Relaxed crystal structures

SrInTa2O6 (Fm-3m), relaxed in r2SCAN:
{"group": "Fm-3m", "cell": {"a": 8.066}, "sites": [["Sr", "4a", 0, 0, 0], ["In", "4b", 0.5, 0.5, 0.5], ["Ta", "8c", 0.25, 0.25, 0.25], ["O", "24d", 0, 0.25, 0.25]]}

Sr2InTaO6 (R-3), relaxed in r2SCAN:
{"group": "R-3", "cell": {"a": 5.775, "c": 13.973}, "sites": [["Sr", "6c", 0, 0, 0.2508], ["In", "3a", 0, 0, 0], ["Ta", "3b", 0, 0, 0.5], ["O", "18f", 0.1116, 0.3488, 0.0858]]}

SrTa2O6 (Cmcm), relaxed in r2SCAN:
{"group": "Cmcm", "cell": {"a": 11.488, "b": 5.708, "c": 7.834}, "sites": [["Sr", "4c", 0, 0.4591, 0.25], ["Ta", "8e", 0.1374, 0, 0], ["O", "8f", 0, 0.2286, 0.9822], ["O", "8d", 0.25, 0.25, 0], ["O", "8g", 0.1293, 0.0311, 0.25]]}

Sr2InTaO6 (P21/m), relaxed in r2SCAN:
{"group": "P2_1/m", "cell": {"a": 5.812, "b": 8.034, "c": 5.773, "beta": 90.08}, "sites": [["Sr", "2e", 0.5367, 0.25, 0.9947], ["Sr", "2e", 0.0264, 0.25, 0.5027], ["In", "2a", 0, 0, 0], ["Ta", "2d", 0.5, 0, 0.5], ["O", "2e", 0.9727, 0.25, 0.0782], ["O", "2e", 0.4892, 0.25, 0.4343], ["O", "4f", 0.229, 0.966, 0.3006], ["O", "4f", 0.7004, 0.9625, 0.2301]]}

Sr4Ta2O9 (P-3m1), relaxed in r2SCAN:
{"group": "P-3m1", "cell": {"a": 5.772, "c": 7.93}, "sites": [["Sr", "1a", 0, 0, 0], ["Sr", "1b", 0, 0, 0.5], ["Sr", "2d", "1/3", "2/3", 0.7538], ["Ta", "2d", "1/3", "2/3", 0.3322], ["O", "3f", 0.5, 0, 0.5], ["O", "6i", 0.1698, 0.3396, 0.2153]]}

Sr2InTaO6 (P21/c), relaxed in r2SCAN:
{"group": "P2_1/c", "cell": {"a": 8.279, "b": 5.704, "c": 5.742, "beta": 89.58}, "sites": [["Sr", "4e", 0.2315, 0.9938, 0.53], ["In", "2a", 0, 0, 0], ["Ta", "2b", 0.5, 0, 0], ["O", "4e", 0.2708, 0.0644, 0.9915], ["O", "4e", 0.9664, 0.2976, 0.2032], ["O", "4e", 0.5338, 0.2637, 0.2358]]}
